Relaxed structures: Im-3m Nb(110) on R-3 MgPdF6(01-12)

10 cells of Nb(110) on 3 of MgPdF6(01-12), with [3-31] along [20-2-1]; the film is strained by +2.2% and −1.3% in the plane and −0.7% along its normal. The learned potential PET-MAD placed the film on the substrate, for up to three pairs of terminations. DFT then relaxed up to 6 Å on each side of the interface, with the rest of the substrate held and the rest of the film rigid, and the same atoms of each slab alone.

The interface (F108Mg18Nb50Pd18), relaxed in r2SCAN+rVV10:
194
Lattice="4.859 5.3086 0 -9.718 5.3086 0 0 0 46.08" pbc="T T F"
F -0.687 2.333 7.126
F -5.546 7.641 7.126
F -0.687 7.641 7.126
F -3.307 3.158 8.311
F 1.552 3.158 8.311
F -8.84 5.818 8.309
F -3.981 5.818 8.309
F 0.878 5.818 8.309
F -3.307 8.466 8.311
Pd 0.008 2.142 8.842
Pd -4.851 7.451 8.842
Pd 0.008 7.451 8.842
Mg -7.368 4.762 9.06
Mg -2.509 4.762 9.06
Mg 2.35 4.762 9.06
F -1.536 1.123 9.351
F -5.694 3.791 9.359
F -0.835 3.791 9.359
F -6.395 6.431 9.351
F -1.536 6.431 9.351
F -5.694 9.099 9.359
F 0.721 1.931 10.661
F -4.138 7.24 10.661
F 0.721 7.24 10.661
F -8.088 4.591 10.829
F -3.229 4.591 10.829
F 1.63 4.591 10.829
F -1.618 2.742 11.988
F -5.759 5.355 11.964
F -0.9 5.355 11.964
F 3.959 5.355 11.964
F -6.477 8.05 11.988
F -1.618 8.05 11.988
Mg 0.004 1.725 12.506
Mg -4.855 7.033 12.506
Mg 0.004 7.033 12.506
Pd -7.297 4.377 12.559
Pd -2.438 4.377 12.559
Pd 2.421 4.377 12.559
F -3.986 3.404 13.098
F 0.873 3.404 13.098
F -8.109 6.023 13.084
F -3.25 6.023 13.084
F 1.609 6.023 13.084
F -3.986 8.713 13.098
F -6.553 4.155 14.305
F -1.694 4.155 14.305
F 3.165 4.155 14.305
F -0.736 1.514 14.369
F -5.595 6.822 14.369
F -0.736 6.822 14.369
F -3.303 2.265 15.575
F 1.556 2.265 15.575
F -8.898 4.954 15.589
F -4.039 4.954 15.589
F 0.82 4.954 15.589
F -3.303 7.573 15.575
Pd 0 1.292 16.123
Mg -2.429 3.946 16.123
Mg 2.429 3.946 16.123
Pd -4.859 6.6 16.123
Pd 0 6.6 16.123
Mg -2.429 9.255 16.123
F -0.82 2.938 16.657
F -6.415 5.628 16.671
F -1.556 5.628 16.671
F 3.303 5.628 16.671
F -5.679 8.247 16.657
F -0.82 8.247 16.657
F 0.736 1.07 17.877
F -3.165 3.737 17.941
F 1.694 3.738 17.941
F -4.123 6.378 17.877
F 0.736 6.378 17.877
F -3.165 9.046 17.941
F -5.732 4.488 19.148
F -0.874 4.488 19.148
F 3.985 4.488 19.148
F -1.609 1.869 19.162
F -6.468 7.178 19.162
F -1.609 7.178 19.162
Mg 0 0.861 19.695
Pd -2.429 3.515 19.695
Pd 2.429 3.515 19.695
Mg -4.859 6.17 19.695
Mg 0 6.17 19.695
Pd -2.43 8.824 19.695
F -3.985 2.543 20.244
F 0.874 2.543 20.244
F -8.109 5.162 20.229
F -3.25 5.162 20.229
F 1.609 5.162 20.229
F -3.986 7.851 20.244
F -1.694 3.294 21.45
F -6.553 8.602 21.45
F -1.694 8.602 21.45
F -0.736 0.653 21.514
F -5.595 5.961 21.514
F -0.736 5.961 21.514
F -4.039 4.093 22.734
F 0.82 4.093 22.734
F -8.162 6.712 22.72
F -3.303 6.712 22.72
F 1.556 6.712 22.72
F -4.039 9.402 22.734
Mg -2.5 3.085 23.141
Pd 0.001 0.481 23.268
Mg 2.414 3.09 23.287
Pd -4.87 5.751 23.325
Pd -0.029 5.815 23.316
Mg -2.49 8.442 23.286
F 3.285 4.796 23.795
F -0.873 2.276 23.864
F -6.393 4.725 23.938
F -1.534 4.669 23.912
F -5.705 7.39 23.93
F -1.141 7.32 24.326
F -8.9 5.71 25.051
F -3.228 2.72 25.159
F 1.644 2.973 25.169
Mg -0.177 3.505 25.304
F 0.734 5.422 25.271
F -4.168 5.558 25.267
F -3.274 8.557 25.487
Pd 2.495 6.26 25.853
Pd -2.004 6.974 26.188
Mg -3.333 4.247 26.279
F 3.531 4.534 26.34
F -0.769 1.974 26.407
F -1.495 4.536 26.368
Mg -4.248 9.858 26.511
Pd -7.061 8.133 27.464
F -8.04 5.502 27.989
F -3.859 4.209 28.147
F -2.914 6.519 28.201
F -4.455 8.533 28.163
F 0.11 7.172 28.337
F 4.19 5.53 28.431
F -5.666 5.982 28.431
F 0.563 2.69 28.49
F -1.826 8.74 28.452
F -2.066 2.495 28.604
F -0.99 4.992 28.646
F 1.724 5.182 28.567
Nb -7.283 6.869 29.727
Nb 3.273 4.22 29.818
Nb -5.313 4.319 29.828
Nb -1.469 6.905 29.797
Nb -4.315 6.952 29.788
Nb -3.36 9.546 29.778
Nb -0.571 1.614 29.95
Nb -2.493 4.189 29.914
Nb 1.389 6.87 29.939
Nb 0.426 4.236 29.998
Nb -9.224 5.552 32.132
Nb -6.306 5.604 32.119
Nb -5.33 8.231 32.111
Nb -2.414 8.254 32.145
Nb -4.402 2.934 32.21
Nb -1.52 2.899 32.246
Nb 1.453 2.876 32.192
Nb 2.39 5.522 32.21
Nb -3.412 5.602 32.179
Nb -0.529 5.584 32.231
Nb -0.493 1.587 34.463
Nb -5.352 4.242 34.463
Nb -2.436 4.242 34.463
Nb 0.479 4.242 34.463
Nb 3.395 4.242 34.463
Nb -7.295 6.896 34.463
Nb -4.38 6.896 34.463
Nb -1.464 6.896 34.463
Nb 1.451 6.896 34.463
Nb -3.408 9.55 34.463
Nb -4.378 2.916 36.792
Nb -1.463 2.916 36.792
Nb 1.453 2.916 36.792
Nb -9.237 5.57 36.792
Nb -6.322 5.57 36.792
Nb -3.406 5.57 36.792
Nb -0.491 5.57 36.792
Nb 2.424 5.57 36.792
Nb -5.35 8.225 36.792
Nb -2.434 8.225 36.792
Nb -0.49 1.588 39.004
Nb -5.349 4.242 39.004
Nb -2.434 4.242 39.004
Nb 0.482 4.243 39.004
Nb 3.397 4.243 39.004
Nb -7.293 6.897 39.004
Nb -4.377 6.897 39.004
Nb -1.462 6.897 39.004
Nb 1.453 6.897 39.004
Nb -3.406 9.551 39.004

The strained slab of Im-3m Nb(110) alone (Nb50), relaxed in r2SCAN+rVV10:
50
Lattice="4.859 5.3086 0 -9.718 5.3086 0 0 0 22.4" pbc="T T F"
Nb -2.997 2.296 6.662
Nb -0.081 2.296 6.662
Nb -7.856 4.95 6.662
Nb -4.94 4.95 6.662
Nb -2.025 4.95 6.662
Nb 0.891 4.95 6.662
Nb 3.806 4.95 6.662
Nb -6.884 7.604 6.662
Nb -3.968 7.604 6.662
Nb -1.053 7.604 6.662
Nb -3.968 3.623 8.892
Nb -1.053 3.623 8.892
Nb 1.862 3.623 8.892
Nb -8.828 6.277 8.892
Nb -5.912 6.277 8.892
Nb -2.997 6.277 8.892
Nb -0.081 6.277 8.892
Nb 2.834 6.277 8.892
Nb -4.94 8.931 8.892
Nb -2.025 8.931 8.892
Nb -2.996 2.296 11.198
Nb -0.081 2.296 11.198
Nb -7.855 4.95 11.198
Nb -4.94 4.95 11.198
Nb -2.024 4.95 11.198
Nb 0.891 4.95 11.198
Nb 3.806 4.95 11.198
Nb -6.883 7.604 11.198
Nb -3.968 7.604 11.198
Nb -1.053 7.604 11.198
Nb -3.966 3.624 13.527
Nb -1.051 3.624 13.527
Nb 1.864 3.624 13.527
Nb -8.825 6.279 13.527
Nb -5.91 6.279 13.527
Nb -2.995 6.279 13.527
Nb -0.079 6.279 13.527
Nb 2.836 6.279 13.527
Nb -4.938 8.933 13.527
Nb -2.023 8.933 13.527
Nb -2.994 2.296 15.738
Nb -0.078 2.296 15.738
Nb -7.853 4.951 15.738
Nb -4.937 4.951 15.738
Nb -2.022 4.951 15.738
Nb 0.893 4.951 15.738
Nb 3.809 4.951 15.738
Nb -6.881 7.605 15.738
Nb -3.966 7.605 15.738
Nb -1.05 7.605 15.738
